Relaxed surfaces of BaTe2Tl2 (R-3m)

Miller indices refer to the conventional cell with roughly a = 4.8 Å, c = 30.0 Å. A slab's termination, or an adsorbate's site, needn't be the most stable one. Unless it was free, the lattice is the bulk crystal's, which may come from another functional.

A (0001) slab (2 Ba, 4 Te and 4 Tl atoms), relaxed in r2SCAN+rVV10:
10
Lattice="4.8544 0 0 -2.4272 4.2041 0 0 0 32.5651" pbc="T T F"
Tl 0 0 7.86
Te 2.427 1.401 9.549
Ba 0 2.803 11.608
Te 0 0 13.669
Tl 2.427 1.401 15.319
Tl 0 2.803 17.246
Te 0 0 18.896
Ba 2.427 1.401 20.957
Te 0 2.803 23.016
Tl 0 0 24.705
